Relaxed surfaces of Ti16Cu11P16S8 (P-3m1)

Miller indices refer to the conventional cell with roughly a = 7.1 Å, c = 17.7 Å. A slab's termination, or an adsorbate's site, needn't be the most stable one. Unless it was free, the lattice is the bulk crystal's, which may come from another functional.

A (0001) slab (22 Cu, 32 P, 16 S and 32 Ti atoms), relaxed in r2SCAN:
102
Lattice="7.1618 0 0 0 12.4046 0 0 0 32.3795" pbc="T T F"
Cu 5.381 3.121 7.823
Cu 1.789 9.28 7.825
Cu 3.584 12.394 7.804
S 3.563 2.078 8.686
S 1.767 11.376 8.694
S 5.367 11.374 8.741
S 7.155 2.062 8.758
S 1.792 5.168 8.828
S 5.377 5.174 8.78
S 3.584 8.278 8.768
S 7.161 8.269 8.786
Ti 7.128 0.005 10.124
Ti 1.768 3.1 10.12
Ti 0.019 6.193 10.115
Ti 3.567 6.206 10.117
Ti 5.367 9.341 10.124
Ti 5.391 3.09 10.303
Ti 1.801 9.299 10.305
Ti 3.609 12.394 10.299
P 1.779 1.04 11.627
P 3.567 4.124 11.64
P 1.794 7.223 11.649
P 5.372 7.24 11.604
P 7.147 10.365 11.636
P 5.383 1.022 11.679
P 0.015 4.137 11.653
P 3.598 10.337 11.676
Ti 0.013 0 13.125
Ti 3.57 0.004 13.139
Ti 1.791 3.1 13.116
Ti 5.373 3.114 13.13
Ti 3.591 6.199 13.092
Ti 7.155 6.209 13.096
Ti 1.78 9.298 13.122
Ti 5.386 9.289 13.107
P 1.791 5.172 14.535
P 5.373 5.175 14.541
P 0.001 8.267 14.547
P 3.584 8.269 14.535
P 5.375 11.368 14.547
P 0.002 2.065 14.554
P 3.581 2.07 14.555
P 1.789 11.368 14.554
Cu 1.791 1.032 15.423
Cu 5.373 1.03 15.425
Cu 0.004 4.137 15.409
Cu 3.58 4.141 15.411
Cu 1.796 7.235 15.41
Cu 5.37 7.239 15.41
Cu 3.585 10.336 15.42
Cu 7.16 10.336 15.422
Cu 3.585 2.065 16.971
Cu 7.161 2.062 16.968
Cu 1.792 5.173 16.954
Cu 5.372 5.17 16.956
Cu 0.005 8.271 16.959
Cu 3.579 8.271 16.958
Cu 1.789 11.368 16.969
Cu 5.377 11.372 16.969
P 1.792 1.027 17.838
P 5.372 1.03 17.844
P 0 4.132 17.825
P 3.583 4.137 17.826
P 1.794 7.238 17.832
P 5.37 7.239 17.826
P 0.003 10.337 17.845
P 3.582 10.34 17.832
Ti 1.792 3.088 19.249
Ti 7.151 6.198 19.241
Ti 0.01 0.004 19.287
Ti 5.372 3.102 19.263
Ti 3.594 6.202 19.254
Ti 1.805 9.318 19.272
Ti 5.361 9.309 19.258
Ti 3.574 12.397 19.283
P 3.596 2.065 20.727
P 7.148 2.079 20.739
P 1.802 5.181 20.701
P 3.566 8.242 20.743
P 0.018 8.27 20.704
P 5.375 11.384 20.73
P 5.36 5.162 20.752
P 1.791 11.367 20.776
Ti 1.81 3.112 22.076
Ti 0.028 6.213 22.081
Ti 5.382 9.308 22.075
Ti 3.6 0.01 22.264
Ti 5.349 3.103 22.26
Ti 3.547 6.197 22.255
Ti 1.786 9.265 22.256
Ti 7.148 12.401 22.263
S 1.796 1.029 23.599
S 5.372 1.035 23.552
S 3.574 4.14 23.622
S 1.786 7.233 23.639
S 0.003 10.329 23.611
S 3.58 10.338 23.593
S 7.144 4.124 23.693
S 5.347 7.231 23.685
Cu 1.8 3.082 24.557
Cu 0.003 6.213 24.576
Cu 5.37 9.327 24.554

A (0001) slab (11 Cu, 16 P, 8 S and 16 Ti atoms), relaxed in r2SCAN with the first 28 atoms held:
51
Lattice="7.1618 0 0 -3.5809 6.2023 0 0 0 30.9435" pbc="T T F"
P 1.786 1.031 11.641
P 5.375 1.031 11.641
P 3.581 4.14 11.641
P 0 4.135 11.676
Ti 0 0 13.11
Ti 3.581 0.01 13.12
Ti 1.799 3.096 13.12
Ti 5.363 3.096 13.12
P 0 2.066 14.544
P -1.791 5.169 14.544
P 1.791 5.169 14.544
P 3.581 2.067 14.554
Cu 1.789 1.033 15.418
Cu 5.373 1.033 15.418
Cu 0 4.135 15.412
Cu 3.581 4.137 15.418
Cu 0 2.065 16.962
Cu 3.581 2.067 16.967
Cu -1.792 5.17 16.962
Cu 1.792 5.17 16.962
P 1.79 1.033 17.836
P 5.372 1.033 17.836
P 0 4.135 17.826
P 3.581 4.136 17.836
Ti 0 0 19.27
Ti -1.782 3.106 19.26
Ti 1.782 3.106 19.26
Ti 0 6.193 19.26
Cu -1.734 3.134 7.734
Cu 1.734 3.134 7.734
Cu 0 6.138 7.734
S 3.581 2.067 8.503
S 0 2.054 8.692
S -1.802 5.175 8.692
S 1.802 5.175 8.692
Ti 0 0 10.12
Ti -1.752 3.123 10.27
Ti 1.752 3.123 10.27
Ti 0 6.158 10.27
P 0 2.068 20.725
P 3.581 2.067 20.719
P -1.79 5.168 20.725
P 1.79 5.168 20.725
Ti 0 0 22.248
Ti 3.581 0.001 22.245
Ti 1.791 3.101 22.245
Ti 5.37 3.101 22.245
S 1.791 1.034 23.512
S 5.371 1.034 23.512
S 0 4.135 23.51
S 3.581 4.134 23.512
